Relaxed surfaces of TaPt2 (Cmcm)

Miller indices refer to the conventional cell with roughly a = 8.4 Å, b = 4.8 Å, c = 4.7 Å. A slab's termination, or an adsorbate's site, needn't be the most stable one. Unless it was free, the lattice is the bulk crystal's, which may come from another functional.

A (001) slab (8 Pt and 4 Ta atoms), relaxed in RPBE:
12
Lattice="4.8646 0 0 2.4323 4.2686 0 0 0 22.13" pbc="T T F"
Ta 3.608 0 7.537
Pt 1.176 1.376 7.487
Pt 3.609 2.893 7.487
Ta 1.125 0 9.81
Pt 3.532 1.364 9.871
Pt 5.965 2.905 9.871
Ta 3.739 0 12.32
Pt 1.332 1.364 12.259
Pt 3.765 2.905 12.259
Ta 1.256 0 14.593
Pt 3.688 1.376 14.643
Pt 6.121 2.893 14.643

A (001) slab with O added as an adsorbate (1 O, 24 Pt and 12 Ta atoms), relaxed in RPBE with the first 18 atoms held:
37
Lattice="7.297 4.2686 0 -7.297 4.2686 0 0 0 22.13" pbc="T T F"
Pt 1.176 1.376 6.237
Pt -1.256 2.893 6.237
Pt 3.609 2.893 6.237
Pt -1.256 5.644 6.237
Pt 3.609 5.644 6.237
Pt 1.176 7.162 6.237
Ta -3.689 4.269 6.287
Ta 1.176 4.269 6.287
Ta 6.041 4.269 6.287
Pt -1.332 1.364 8.621
Pt -3.765 2.905 8.621
Pt 1.1 2.905 8.621
Ta -6.172 4.269 8.56
Ta -1.307 4.269 8.56
Ta 3.558 4.269 8.56
Pt -3.765 5.633 8.621
Pt 1.1 5.633 8.621
Pt -1.332 7.173 8.621
Pt 0.967 1.36 11.02
Pt -1.459 2.901 10.963
Pt 3.407 2.91 11.018
Pt -1.459 5.636 10.963
Pt 3.407 5.628 11.019
Pt 0.967 7.177 11.02
Ta -3.814 4.269 11.084
Ta 0.921 4.269 11.088
Ta 5.851 4.269 11.069
Ta -6.31 4.269 13.323
Ta 3.436 4.269 13.323
Pt -1.437 1.367 13.394
Pt -3.883 2.903 13.372
Pt 1.01 2.903 13.374
Pt -3.885 5.635 13.371
Pt 1.011 5.636 13.374
Pt -1.437 7.169 13.393
Ta -1.437 4.271 13.857
O -1.439 4.274 15.595

A (001) slab (24 Pt and 12 Ta atoms), relaxed in RPBE with the first 18 atoms held:
36
Lattice="7.297 4.2686 0 -7.297 4.2686 0 0 0 22.13" pbc="T T F"
Pt 1.176 1.376 6.237
Pt -1.256 2.893 6.237
Pt 3.609 2.893 6.237
Pt -1.256 5.644 6.237
Pt 3.609 5.644 6.237
Pt 1.176 7.162 6.237
Ta -3.689 4.269 6.287
Ta 1.176 4.269 6.287
Ta 6.041 4.269 6.287
Pt -1.332 1.364 8.621
Pt -3.765 2.905 8.621
Pt 1.1 2.905 8.621
Ta -6.172 4.269 8.56
Ta -1.307 4.269 8.56
Ta 3.558 4.269 8.56
Pt -3.765 5.633 8.621
Pt 1.1 5.633 8.621
Pt -1.332 7.173 8.621
Pt 1.359 1.365 11.003
Pt -1.075 2.904 11.003
Pt 3.793 2.904 11.004
Pt -1.073 5.632 11.003
Pt 3.788 5.633 11.002
Pt 1.357 7.174 11.003
Ta -3.534 4.268 11.072
Ta 1.33 4.268 11.073
Ta 6.195 4.269 11.072
Ta -6.024 4.268 13.335
Ta -1.16 4.269 13.335
Ta 3.705 4.269 13.335
Pt -1.16 1.377 13.394
Pt -3.593 2.891 13.395
Pt 1.272 2.892 13.394
Pt -3.592 5.644 13.395
Pt 1.271 5.645 13.395
Pt -1.161 7.161 13.394
